Relaxed structures: CaFI on WSTe

In the stack, the two sheets are strained by up to about 3% to share a cell.

The stack (Ca22F22I22S18Te18W18), relaxed in r2SCAN+rVV10:
120
Lattice="8.8883 0 0 3.6816 19.674 0 0 0 27.1455" pbc="T T F"
S 6.983 0.365 7
S 1.262 1.458 6.999
S 4.429 2.551 7
S 7.597 3.644 7
S 1.876 4.737 7
S 5.043 5.83 7
S 8.21 6.923 7
S 2.489 8.016 7
S 5.657 9.109 7
S 8.824 10.202 7
S 3.103 11.295 7
S 6.27 12.388 6.999
S 9.437 13.481 6.999
S 3.716 14.575 6.999
S 6.884 15.667 7
S 10.051 16.76 7
S 4.33 17.853 7
S 7.498 18.946 7
W 8.886 -0.001 8.476
W 3.165 1.092 8.475
W 6.332 2.186 8.476
W 9.5 3.279 8.476
W 3.779 4.371 8.475
W 6.946 5.464 8.475
W 10.114 6.557 8.476
W 4.392 7.65 8.477
W 7.56 8.743 8.478
W 10.727 9.836 8.478
W 5.006 10.93 8.476
W 8.173 12.022 8.474
W 11.341 13.115 8.473
W 5.62 14.209 8.474
W 8.787 15.302 8.476
W 11.954 16.394 8.477
W 6.233 17.487 8.477
W 9.4 18.581 8.477
Te 6.981 0.367 10.371
Te 1.258 1.459 10.369
Te 4.426 2.55 10.371
Te 7.595 3.643 10.373
Te 1.877 4.736 10.372
Te 5.044 5.828 10.371
Te 8.21 6.921 10.372
Te 2.487 8.015 10.374
Te 5.654 9.109 10.376
Te 8.822 10.203 10.376
Te 3.103 11.297 10.374
Te 6.271 12.39 10.368
Te 9.437 13.48 10.364
Te 3.714 14.57 10.368
Te 6.882 15.664 10.373
Te 10.05 16.759 10.376
Te 4.33 17.853 10.376
Te 7.496 18.947 10.374
I 2.097 1.063 14.313
I 5.662 2.853 14.31
I 9.226 4.641 14.31
I 3.904 6.431 14.31
I 7.472 8.22 14.309
I 2.15 10.006 14.309
I 5.715 11.793 14.313
I 9.284 13.584 14.316
I 3.963 15.375 14.313
I 7.53 17.162 14.31
I 11.097 18.948 14.311
Ca 4.754 0.17 15.969
Ca 8.321 1.959 15.97
Ca 2.999 3.747 15.969
Ca 6.566 5.535 15.969
Ca 10.133 7.324 15.969
Ca 4.811 9.113 15.969
Ca 8.378 10.901 15.97
Ca 3.057 12.69 15.97
Ca 6.624 14.479 15.97
Ca 10.191 16.267 15.97
Ca 4.869 18.055 15.969
F 0.31 0.17 17.226
F 6.538 1.064 17.226
F 3.877 1.959 17.226
F 1.217 2.854 17.226
F 7.443 3.748 17.225
F 4.783 4.641 17.226
F 2.122 5.535 17.226
F 8.35 6.429 17.226
F 5.689 7.324 17.226
F 3.028 8.218 17.227
F 9.256 9.113 17.226
F 6.595 10.007 17.226
F 3.934 10.901 17.226
F 10.162 11.796 17.226
F 7.501 12.69 17.226
F 4.84 13.585 17.225
F 11.068 14.478 17.226
F 8.407 15.373 17.226
F 5.747 16.266 17.226
F 11.973 17.161 17.226
F 9.313 18.055 17.227
F 6.653 18.95 17.226
Ca 2.093 1.064 18.497
Ca 5.66 2.853 18.497
Ca 9.227 4.641 18.497
Ca 3.905 6.43 18.497
Ca 7.472 8.219 18.497
Ca 2.151 10.007 18.497
Ca 5.717 11.795 18.497
Ca 9.284 13.584 18.496
Ca 3.963 15.372 18.497
Ca 7.529 17.161 18.497
Ca 11.096 18.95 18.497
I 4.754 0.17 20.144
I 8.321 1.958 20.144
I 2.999 3.747 20.145
I 6.566 5.536 20.145
I 10.133 7.324 20.144
I 4.811 9.113 20.144
I 8.378 10.901 20.145
I 3.057 12.69 20.145
I 6.624 14.478 20.144
I 10.19 16.267 20.145
I 4.869 18.055 20.144
